Relaxed point defects in In3AlN4 (I-42m)

Each is one defect in a periodic cell, named by the atoms that it adds and removes. Nearby atoms may have rearranged, and its site needn't be the most stable one. Unless it was free, the lattice is the bulk crystal's, which may come from another functional.

N in place of one In atom (Al8In23N33, charge -1, atomic moments summing to 0.7 μB), loosely relaxed in r2SCAN+rVV10:
64
Lattice="-9.6657 0 0 0 -9.6657 0 -4.8329 -4.8329 9.5896" pbc="T T T"
In -4.707 -4.8 0.004
Al -7.225 -2.447 0.037
In -4.876 -0.008 0.004
Al -2.451 -2.357 0.134
N -1.418 -8.699 0.743
N -6.127 -8.3 1.108
N -8.358 -6.171 1.062
N -3.422 -6.213 1.108
N -6.1 -3.583 1.101
N -1.335 -3.496 1.126
N -8.238 -1.424 1.151
N -3.622 -1.345 1.173
In -9.661 -7.422 2.209
In -7.269 -9.686 2.312
In -2.429 -9.754 2.412
In -4.801 -7.256 2.4
In -7.257 -4.862 2.379
In -2.387 -4.845 2.422
In -9.618 -2.374 2.361
In -4.911 -2.436 2.472
N -10.711 -6.047 3.598
N -10.765 -10.797 3.719
N -5.938 -10.701 3.745
N -8.583 -8.599 3.656
N -3.7 -8.578 3.694
N -5.919 -5.948 3.685
N -8.558 -3.766 3.683
N -3.746 -3.776 3.703
Al -9.652 -4.892 4.727
In -7.261 -12.071 4.784
Al -9.677 -9.67 4.784
Al -4.815 -9.632 4.839
In -12.069 -7.253 4.815
In -7.242 -7.285 4.758
Al -4.845 -4.855 4.805
In -2.447 -2.443 4.833
N -10.748 -3.814 5.821
N -3.766 -10.766 5.919
N -8.573 -10.742 5.895
N -10.758 -8.586 5.904
N -8.57 -5.977 5.861
N -3.745 -5.927 5.921
N -5.938 -3.751 5.885
N -5.872 -8.474 5.97
In -9.762 -12.071 7.132
In -7.333 -4.78 7.124
In -12.113 -9.667 7.211
In -7.207 -9.664 7.169
In -9.645 -7.28 7.194
In -12.067 -4.849 7.241
In -4.804 -12.206 7.287
In -4.844 -7.083 7.36
N -12.907 -13.015 8.346
N -8.455 -13.175 8.42
N -6.169 -11.014 8.474
N -10.889 -10.874 8.506
N -13.207 -8.335 8.514
N -8.216 -8.265 8.481
N -10.958 -6.218 8.49
N -6.222 -5.814 8.818
N -5.782 -14.185 9.182
Al -7.316 -12.112 9.468
Al -12.004 -12.029 9.55
In -4.87 -9.669 9.588

Al in place of one N atom (Al9In24N31, charge +2), loosely relaxed in r2SCAN+rVV10:
64
Lattice="-9.6657 0 0 0 -9.6657 0 -4.8329 -4.8329 9.5896" pbc="T T T"
Al -2.393 -7.326 0.006
In -4.834 -4.817 0.026
Al -7.285 -2.33 0.066
N -1.251 -8.561 1.141
N -6.132 -8.304 1.091
N -3.469 -6.2 1.084
N -8.323 -6.113 1.081
N -6.197 -3.458 1.116
N -1.349 -3.538 1.074
N -3.563 -1.37 1.071
N -8.511 -1.106 1.258
Al -9.751 -9.658 2.194
In -2.73 -9.672 2.4
In -4.83 -7.187 2.398
In -9.578 -7.123 2.437
In -2.439 -4.856 2.381
In -7.195 -4.838 2.402
In -9.653 -2.678 2.399
In -4.861 -2.436 2.414
In -7.102 -9.393 2.632
N -10.642 -10.635 3.539
N -5.888 -10.753 3.732
N -10.746 -5.9 3.695
N -5.893 -5.892 3.716
N -8.511 -3.775 3.734
N -3.717 -3.734 3.689
N -3.789 -8.512 3.75
In -7.228 -12.067 4.807
Al -4.814 -9.663 4.844
In -7.159 -7.316 4.799
In -12.067 -7.226 4.794
Al -9.631 -4.851 4.805
Al -4.81 -4.811 4.816
In -12.081 -2.444 4.801
Al -9.81 -9.8 5.026
N -8.561 -10.768 5.924
N -3.647 -10.722 5.881
N -10.772 -8.545 5.925
N -8.566 -6.007 5.852
N -3.717 -5.91 5.896
N -10.696 -3.7 5.859
N -5.911 -3.724 5.9
N -5.9 -8.64 5.973
In -4.812 -12.028 7.133
In -12.025 -4.813 7.132
In -7.276 -4.849 7.121
In -4.799 -7.272 7.161
In -9.661 -7.241 7.241
In -9.652 -12.096 7.263
In -7.248 -9.682 7.261
In -12.097 -9.619 7.285
N -13.111 -13.116 8.403
N -6.193 -6.202 8.408
N -8.326 -13.238 8.499
N -6.136 -11.058 8.513
N -10.974 -10.962 8.511
N -8.355 -8.352 8.514
N -11.033 -6.13 8.505
N -13.189 -8.27 8.568
In -4.831 -4.811 9.168
Al -12.071 -12.062 9.587
In -4.843 -9.678 9.553
Al -7.255 -7.249 9.576
In -9.701 -4.838 9.581

Al in place of one N atom (Al9In24N31, charge +4), loosely relaxed in r2SCAN+rVV10:
64
Lattice="-9.6657 0 0 0 -9.6657 0 -4.8329 -4.8329 9.5896" pbc="T T T"
Al -7.177 -7.235 0.015
In -9.646 -4.822 0.038
In -4.745 -4.808 0.041
Al -7.213 -2.376 0.034
N -1.185 -8.282 1.038
N -3.514 -1.338 1.024
N -6.089 -8.337 1.119
N -3.428 -6.181 1.079
N -8.271 -6.132 1.089
N -6.112 -3.492 1.085
N -1.296 -3.454 1.082
N -8.318 -1.257 1.133
In -2.368 -9.637 2.062
In -2.353 -4.826 2.308
In -7.248 -9.582 2.399
In -9.532 -7.261 2.384
In -4.752 -7.237 2.372
In -7.192 -4.802 2.377
In -9.633 -2.401 2.371
In -4.809 -2.385 2.365
N -10.633 -5.887 3.616
N -3.733 -3.784 3.619
N -5.926 -10.721 3.653
N -10.829 -10.649 3.742
N -3.56 -8.63 3.747
N -5.867 -5.943 3.664
N -8.526 -3.693 3.672
Al -9.539 -9.73 4.849
Al -12.049 -9.644 4.771
Al -4.932 -9.638 4.763
In -7.192 -7.216 4.757
In -12.035 -6.933 4.76
Al -9.564 -4.82 4.761
Al -4.827 -4.816 4.775
In -12.039 -2.7 4.779
In -7.187 -2.422 4.765
N -3.563 -10.659 5.794
N -10.822 -8.625 5.775
N -8.478 -10.759 5.888
N -5.914 -8.535 5.865
N -8.533 -5.969 5.856
N -3.727 -5.854 5.914
N -10.653 -3.786 5.911
N -5.865 -3.695 5.874
In -9.592 -12.084 7.198
In -4.762 -12.058 7.168
In -7.189 -9.64 7.205
In -9.635 -7.239 7.189
In -4.802 -7.228 7.178
In -12.03 -4.814 7.229
In -7.196 -4.827 7.161
In -12.036 -9.647 7.489
N -6.069 -10.956 8.442
N -8.318 -8.342 8.449
N -8.28 -13.187 8.474
N -13.093 -13.117 8.459
N -10.866 -11.003 8.529
N -13.185 -8.277 8.538
N -10.964 -6.171 8.467
N -6.109 -6.131 8.463
Al -7.167 -12.056 9.529
Al -7.216 -7.235 9.528
In -14.415 -4.813 9.504
In -9.656 -4.82 9.536

Al in place of one N atom (Al9In24N31, charge +6), loosely relaxed in r2SCAN+rVV10:
64
Lattice="-9.6657 0 0 0 -9.6657 0 -4.8329 -4.8329 9.5896" pbc="T T T"
In -4.821 -4.819 0.019
Al -2.412 -2.407 0.005
N -6.125 -8.299 1.077
N -3.466 -6.189 1.108
N -8.307 -6.116 1.074
N -6.194 -3.46 1.106
N -1.346 -3.534 1.099
N -3.536 -1.339 1.098
N -1.153 -8.532 1.218
N -8.532 -1.153 1.215
Al -9.789 -9.792 2.104
In -6.914 -9.757 2.281
In -9.757 -6.915 2.28
In -4.828 -7.19 2.394
In -7.187 -4.83 2.392
In -2.475 -4.826 2.396
In -4.823 -2.477 2.392
In -2.737 -9.665 2.455
In -9.662 -2.741 2.452
N -10.593 -10.598 3.544
N -5.904 -10.788 3.737
N -10.784 -5.908 3.738
N -5.881 -5.884 3.695
N -3.718 -3.722 3.716
N -3.809 -8.499 3.754
N -8.495 -3.815 3.753
Al -4.845 -9.645 4.826
In -12.096 -7.246 4.834
Al -9.644 -4.843 4.827
Al -4.808 -4.803 4.833
In -7.241 -2.436 4.831
In -2.455 -2.452 4.856
In -7.055 -7.053 4.994
Al -9.876 -9.878 5.115
N -8.545 -10.781 5.932
N -3.681 -10.698 5.872
N -5.976 -8.612 5.912
N -10.777 -8.549 5.936
N -8.609 -5.974 5.916
N -3.73 -5.917 5.916
N -10.693 -3.677 5.872
N -5.915 -3.733 5.917
In -4.823 -12.015 7.128
In -12.014 -4.819 7.125
In -4.815 -7.281 7.161
In -7.278 -4.81 7.167
In -9.648 -12.097 7.283
In -7.269 -9.672 7.266
In -12.097 -9.65 7.281
In -9.673 -7.268 7.268
N -13.102 -13.102 8.38
N -6.184 -6.188 8.423
N -8.301 -13.206 8.53
N -10.959 -10.963 8.518
N -6.123 -11.027 8.512
N -13.204 -8.301 8.527
N -8.342 -8.343 8.532
N -11.027 -6.122 8.51
In -4.799 -4.802 9.09
In -4.856 -9.642 9.535
In -9.647 -4.849 9.537
Al -12.072 -12.064 9.561
Al -7.23 -12.093 9.587
Al -12.102 -7.221 9.588

Al in place of one N atom (Al9In24N31, charge +3, atomic moments summing to 0.6 μB), loosely relaxed in r2SCAN+rVV10:
64
Lattice="-9.6657 0 0 0 -9.6657 0 -4.8329 -4.8329 9.5896" pbc="T T T"
Al -2.381 -7.313 0.016
In -4.829 -4.818 0.022
Al -7.287 -2.341 0.052
N -6.128 -8.306 1.087
N -3.467 -6.195 1.091
N -8.319 -6.118 1.079
N -6.196 -3.461 1.11
N -1.348 -3.54 1.077
N -3.555 -1.36 1.077
N -1.217 -8.548 1.174
N -8.517 -1.124 1.248
Al -9.745 -9.688 2.198
In -2.726 -9.669 2.41
In -4.828 -7.189 2.394
In -9.566 -7.107 2.444
In -2.438 -4.854 2.387
In -7.193 -4.837 2.396
In -9.654 -2.695 2.405
In -4.861 -2.435 2.407
In -7.097 -9.445 2.569
N -10.645 -10.641 3.544
N -5.899 -10.749 3.725
N -3.789 -8.509 3.748
N -10.745 -5.908 3.702
N -5.892 -5.894 3.707
N -8.507 -3.784 3.737
N -3.72 -3.729 3.688
In -7.232 -12.07 4.808
Al -4.827 -9.654 4.836
In -7.168 -7.261 4.812
In -12.071 -7.23 4.8
Al -9.636 -4.847 4.811
Al -4.811 -4.809 4.815
In -2.422 -2.44 4.807
Al -9.819 -9.811 5.035
N -8.562 -10.773 5.925
N -3.66 -10.714 5.876
N -5.931 -8.62 5.945
N -10.772 -8.546 5.926
N -8.577 -5.996 5.87
N -3.72 -5.912 5.897
N -10.698 -3.694 5.863
N -5.913 -3.723 5.899
In -4.813 -12.026 7.13
In -12.024 -4.815 7.131
In -7.275 -4.839 7.13
In -4.81 -7.272 7.157
In -9.665 -7.247 7.249
In -9.646 -12.099 7.27
In -7.252 -9.68 7.258
In -12.095 -9.626 7.282
N -13.113 -13.117 8.401
N -6.188 -6.193 8.414
N -8.315 -13.232 8.513
N -6.132 -11.051 8.51
N -10.969 -10.964 8.511
N -8.349 -8.35 8.516
N -11.034 -6.13 8.506
N -13.197 -8.278 8.553
In -4.822 -4.812 9.17
Al -12.07 -12.064 9.581
In -4.843 -9.678 9.554
Al -7.251 -7.247 9.58
In -9.694 -4.841 9.576

Al in place of one N atom (Al9In24N31, charge +5, atomic moments summing to 0.6 μB), loosely relaxed in r2SCAN+rVV10:
64
Lattice="-9.6657 0 0 0 -9.6657 0 -4.8329 -4.8329 9.5896" pbc="T T T"
Al -2.378 -7.278 0.017
In -4.821 -4.82 0.017
Al -7.282 -2.37 0.016
N -6.118 -8.299 1.072
N -3.464 -6.187 1.101
N -8.305 -6.112 1.07
N -6.192 -3.46 1.098
N -1.348 -3.54 1.086
N -3.542 -1.345 1.087
N -1.155 -8.533 1.226
N -8.529 -1.152 1.223
Al -9.74 -9.743 2.18
In -2.721 -9.668 2.431
In -6.989 -9.643 2.377
In -4.82 -7.19 2.388
In -9.646 -6.988 2.373
In -7.188 -4.823 2.386
In -2.457 -4.839 2.393
In -9.663 -2.723 2.427
In -4.84 -2.456 2.391
N -10.627 -10.631 3.55
N -5.904 -10.772 3.73
N -3.798 -8.507 3.745
N -10.771 -5.906 3.729
N -5.891 -5.894 3.691
N -8.504 -3.804 3.743
N -3.723 -3.724 3.701
In -7.241 -12.091 4.818
Al -4.837 -9.648 4.825
In -12.089 -7.241 4.82
Al -9.649 -4.836 4.824
Al -4.813 -4.808 4.822
In -2.443 -2.442 4.831
In -7.102 -7.103 4.939
Al -9.859 -9.861 5.086
N -8.552 -10.783 5.93
N -3.68 -10.705 5.876
N -5.973 -8.611 5.907
N -10.776 -8.55 5.929
N -8.607 -5.973 5.906
N -3.73 -5.917 5.904
N -10.702 -3.68 5.874
N -5.918 -3.73 5.905
In -4.819 -12.028 7.13
In -12.026 -4.818 7.127
In -4.821 -7.274 7.155
In -7.275 -4.817 7.158
In -9.644 -12.103 7.282
In -7.265 -9.68 7.263
In -12.097 -9.642 7.279
In -9.678 -7.262 7.264
N -13.112 -13.114 8.395
N -6.186 -6.188 8.421
N -8.298 -13.216 8.535
N -10.96 -10.963 8.511
N -6.125 -11.036 8.507
N -13.21 -8.295 8.53
N -8.344 -8.346 8.52
N -11.035 -6.125 8.506
In -4.81 -4.81 9.143
In -4.853 -9.663 9.546
In -9.668 -4.849 9.549
Al -12.068 -12.063 9.564
Al -7.248 -7.244 9.586

In in place of one N atom (Al8In25N31, charge +2), loosely relaxed in r2SCAN+rVV10:
64
Lattice="-9.6657 0 0 0 -9.6657 0 -4.8329 -4.8329 9.5896" pbc="T T T"
In -4.845 -9.682 0.045
In -4.841 -4.824 0.003
Al -2.426 -2.414 0.003
Al -7.205 -2.379 0.063
N -1.452 -8.437 0.938
N -8.318 -6.044 0.943
N -3.491 -6.166 1.036
N -6.181 -8.309 1.098
N -6.137 -3.501 1.117
N -1.315 -3.502 1.081
N -3.518 -1.339 1.105
N -8.315 -1.267 1.165
In -9.831 -7.123 1.873
In -4.786 -7.253 2.326
In -2.431 -4.827 2.343
In -2.419 -9.684 2.382
In -7.253 -4.839 2.364
In -9.642 -2.447 2.371
In -4.846 -2.399 2.404
In -7.231 -9.581 2.462
N -5.806 -5.846 3.605
N -3.73 -3.745 3.647
N -10.806 -10.85 3.667
N -5.942 -10.738 3.735
N -3.759 -8.599 3.672
N -10.726 -5.99 3.663
N -8.559 -3.755 3.674
In -9.184 -7.779 4.326
In -2.531 -7.228 4.75
Al -4.773 -9.718 4.812
Al -9.66 -4.809 4.753
Al -4.791 -4.776 4.775
In -7.237 -2.452 4.778
In -2.459 -2.524 4.788
In -6.672 -7.179 4.934
Al -9.982 -10.126 5.097
N -10.713 -8.558 5.834
N -8.566 -6.047 5.782
N -8.561 -10.848 5.937
N -3.674 -10.805 5.894
N -3.755 -5.901 5.888
N -10.759 -3.79 5.871
N -5.926 -3.759 5.884
N -5.731 -8.669 6.053
In -9.696 -12.182 7.232
In -4.84 -12.096 7.192
In -7.261 -9.666 7.182
In -7.234 -4.865 7.177
In -12.084 -4.834 7.201
In -12.135 -9.684 7.255
In -9.658 -7.232 7.306
In -4.736 -7.21 7.286
N -8.386 -13.266 8.445
N -13.179 -13.183 8.484
N -10.962 -10.987 8.46
N -6.172 -11.005 8.462
N -8.332 -8.357 8.492
N -13.091 -8.29 8.525
N -6.161 -6.179 8.478
N -10.994 -6.133 8.507
Al -12.078 -12.071 9.541
Al -7.322 -12.109 9.476
In -4.87 -9.583 9.477
In -4.822 -4.867 9.567

In in place of one N atom (Al8In25N31, charge +4), loosely relaxed in r2SCAN+rVV10:
64
Lattice="-9.6657 0 0 0 -9.6657 0 -4.8329 -4.8329 9.5896" pbc="T T T"
N -6.094 -8.284 1.013
N -8.289 -6.081 0.997
N -3.488 -6.144 1.044
N -6.143 -3.486 1.044
N -1.298 -8.341 1.104
N -1.323 -3.47 1.123
N -8.341 -1.293 1.115
N -3.475 -1.318 1.124
In -7.046 -9.709 2.204
In -9.723 -7.029 2.18
In -4.785 -7.222 2.348
In -7.225 -4.786 2.343
In -2.421 -4.834 2.347
In -4.836 -2.417 2.349
In -2.42 -9.643 2.4
In -9.646 -2.419 2.403
N -5.883 -5.881 3.613
N -3.782 -3.782 3.607
N -10.715 -10.712 3.741
N -5.932 -10.742 3.691
N -3.737 -8.549 3.672
N -10.741 -5.935 3.687
N -8.547 -3.739 3.67
In -9.027 -9.01 4.177
Al -4.818 -9.636 4.761
In -2.433 -7.243 4.768
Al -9.639 -4.817 4.757
Al -4.827 -4.819 4.766
In -2.568 -2.57 4.751
In -7.247 -2.431 4.771
In -7.046 -7.047 4.882
Al -10.442 -10.432 5.559
N -8.625 -10.723 5.858
N -3.672 -10.728 5.862
N -10.715 -8.609 5.857
N -5.925 -8.569 5.881
N -8.57 -5.924 5.88
N -3.724 -5.904 5.86
N -10.73 -3.683 5.858
N -5.907 -3.72 5.866
In -4.822 -12.073 7.18
In -7.25 -9.646 7.204
In -9.645 -7.242 7.211
In -4.833 -7.185 7.181
In -12.076 -4.824 7.178
In -7.188 -4.833 7.185
In -9.597 -12.25 7.325
In -12.242 -9.595 7.336
N -10.947 -10.955 8.373
N -13.16 -13.165 8.459
N -8.259 -13.241 8.524
N -6.138 -10.974 8.463
N -8.317 -8.318 8.48
N -13.228 -8.241 8.522
N -10.975 -6.134 8.466
N -6.133 -6.136 8.496
Al -12.064 -12.059 9.51
In -14.477 -14.477 9.57
Al -7.215 -12.07 9.575
In -9.638 -9.639 9.559
In -4.885 -9.59 9.565
Al -12.068 -7.206 9.581
Al -7.232 -7.225 9.587
In -9.605 -4.878 9.577

In in place of one N atom (Al8In25N31, charge -2), loosely relaxed in r2SCAN+rVV10:
64
Lattice="-9.6657 0 0 0 -9.6657 0 -4.8329 -4.8329 9.5896" pbc="T T T"
In -9.649 -9.654 0.062
N -6.018 -8.348 0.917
N -1.412 -8.342 1.029
N -8.348 -6.102 1.015
N -8.345 -1.439 0.987
N -3.518 -6.134 1.092
N -6.13 -3.529 1.084
N -1.331 -3.476 1.104
N -3.48 -1.338 1.085
In -7.022 -9.821 2.121
In -9.818 -7.093 2.242
In -2.421 -9.66 2.407
In -4.867 -7.259 2.37
In -7.263 -4.841 2.381
In -2.44 -4.799 2.379
In -4.782 -2.463 2.369
In -9.658 -2.373 2.418
N -5.793 -5.784 3.629
N -10.941 -10.908 3.734
N -5.821 -10.83 3.682
N -3.75 -8.557 3.682
N -10.81 -5.851 3.715
N -8.574 -3.729 3.686
N -3.723 -3.744 3.684
In -8.493 -8.638 3.777
In -7.256 -12.042 4.762
Al -4.819 -9.664 4.792
In -2.43 -7.239 4.788
Al -9.667 -4.798 4.812
Al -4.784 -4.773 4.795
In -7.005 -6.967 4.933
In -2.517 -2.512 4.875
Al -10.052 -9.907 5.025
N -8.643 -10.817 5.942
N -3.785 -10.79 5.923
N -3.742 -5.896 5.903
N -10.79 -3.762 5.931
N -5.914 -3.71 5.877
N -10.946 -8.614 6.019
N -5.805 -8.565 5.975
N -8.572 -5.778 5.991
In -7.266 -9.631 7.12
In -9.636 -7.281 7.093
In -9.696 -12.142 7.246
In -4.873 -12.081 7.232
In -4.778 -7.214 7.25
In -12.078 -4.864 7.236
In -7.192 -4.764 7.233
In -12.204 -9.73 7.286
N -13.186 -13.182 8.498
N -8.327 -13.163 8.486
N -10.995 -10.991 8.501
N -6.204 -10.958 8.476
N -13.19 -8.356 8.521
N -8.331 -8.327 8.46
N -10.957 -6.219 8.461
N -6.137 -6.132 8.505
In -9.654 -9.663 9.547
Al -12.048 -7.314 9.548
In -9.577 -4.902 9.492
Al -12.077 -12.093 9.576
Al -7.301 -12.05 9.56
In -4.887 -9.621 9.565
Al -7.237 -7.24 9.567

In in place of one N atom (Al8In25N31, charge +3, atomic moments summing to 0.6 μB), loosely relaxed in r2SCAN+rVV10:
64
Lattice="-9.6657 0 0 0 -9.6657 0 -4.8329 -4.8329 9.5896" pbc="T T T"
In -4.841 -9.686 0.045
In -4.839 -4.833 0.006
Al -2.425 -2.419 0.007
Al -7.207 -2.388 0.05
N -8.306 -6.044 0.948
N -1.436 -8.438 0.957
N -3.487 -6.172 1.048
N -6.183 -8.317 1.099
N -6.136 -3.505 1.109
N -1.312 -3.509 1.086
N -3.513 -1.338 1.107
N -8.327 -1.287 1.151
In -9.856 -7.068 1.835
In -4.791 -7.26 2.326
In -2.435 -4.824 2.342
In -2.423 -9.689 2.389
In -7.224 -9.623 2.422
In -7.249 -4.83 2.364
In -9.645 -2.449 2.376
In -4.844 -2.404 2.396
N -5.803 -5.841 3.597
N -3.72 -3.743 3.648
N -10.799 -10.843 3.67
N -5.95 -10.743 3.725
N -3.762 -8.6 3.672
N -10.707 -6.019 3.673
N -8.559 -3.759 3.677
In -9.217 -7.722 4.335
Al -4.79 -9.714 4.804
In -2.549 -7.241 4.764
Al -9.655 -4.803 4.761
Al -4.787 -4.771 4.774
In -7.239 -2.454 4.78
In -2.457 -2.512 4.792
In -6.68 -7.115 4.956
Al -9.959 -10.111 5.084
N -10.705 -8.555 5.833
N -8.562 -6.051 5.793
N -8.556 -10.848 5.939
N -3.688 -10.796 5.892
N -3.759 -5.905 5.889
N -10.759 -3.793 5.874
N -5.927 -3.761 5.884
N -5.776 -8.654 6.02
In -9.69 -12.185 7.232
In -4.838 -12.097 7.192
In -12.123 -9.695 7.247
In -7.263 -9.672 7.194
In -7.23 -4.856 7.191
In -12.084 -4.838 7.204
In -9.658 -7.24 7.325
In -4.744 -7.219 7.28
N -8.381 -13.263 8.454
N -13.182 -13.187 8.486
N -10.956 -10.995 8.46
N -6.16 -11.004 8.473
N -8.33 -8.366 8.5
N -13.09 -8.298 8.504
N -6.161 -6.186 8.477
N -10.993 -6.133 8.507
Al -12.075 -12.077 9.538
Al -7.316 -12.108 9.485
In -4.86 -9.571 9.473
In -4.821 -4.876 9.563

In in place of one N atom (Al8In25N31, charge -1, atomic moments summing to 0.7 μB), loosely relaxed in r2SCAN+rVV10:
64
Lattice="-9.6657 0 0 0 -9.6657 0 -4.8329 -4.8329 9.5896" pbc="T T T"
In -9.67 -9.649 0.041
N -6.067 -8.349 0.969
N -8.337 -6.09 1.016
N -8.377 -1.454 0.953
N -1.386 -8.327 1.06
N -3.529 -6.137 1.099
N -6.13 -3.514 1.077
N -1.336 -3.491 1.095
N -3.482 -1.334 1.083
In -7.046 -9.899 2.069
In -9.746 -7.107 2.26
In -2.431 -9.651 2.395
In -4.869 -7.253 2.382
In -7.26 -4.819 2.372
In -2.427 -4.821 2.38
In -4.772 -2.465 2.368
In -9.672 -2.389 2.4
N -5.829 -5.798 3.64
N -10.923 -10.885 3.716
N -5.837 -10.813 3.672
N -3.75 -8.554 3.682
N -10.785 -5.877 3.714
N -3.725 -3.76 3.674
N -8.58 -3.725 3.682
In -8.404 -8.694 3.835
In -7.251 -12.056 4.757
Al -4.822 -9.653 4.787
In -2.436 -7.232 4.782
Al -9.675 -4.788 4.811
Al -4.792 -4.781 4.794
In -2.526 -2.507 4.847
In -7.038 -6.911 4.99
Al -10.057 -9.994 5.073
N -3.776 -10.78 5.905
N -3.744 -5.898 5.9
N -10.8 -3.74 5.916
N -5.915 -3.709 5.878
N -8.624 -10.828 5.951
N -10.893 -8.606 5.969
N -5.822 -8.552 5.958
N -8.589 -5.746 6.015
In -7.255 -9.628 7.135
In -9.639 -7.262 7.113
In -4.864 -12.072 7.223
In -4.778 -7.218 7.246
In -12.087 -4.85 7.224
In -9.695 -12.157 7.26
In -12.181 -9.722 7.258
In -7.195 -4.739 7.257
N -13.189 -13.176 8.497
N -8.334 -13.158 8.52
N -10.994 -10.989 8.493
N -6.2 -10.964 8.478
N -13.178 -8.369 8.492
N -8.339 -8.328 8.458
N -10.967 -6.199 8.461
N -6.146 -6.136 8.496
Al -12.051 -7.32 9.527
In -9.593 -4.89 9.516
Al -12.084 -12.083 9.574
Al -7.291 -12.043 9.582
In -9.654 -9.662 9.554
In -4.878 -9.624 9.557
Al -7.242 -7.245 9.565
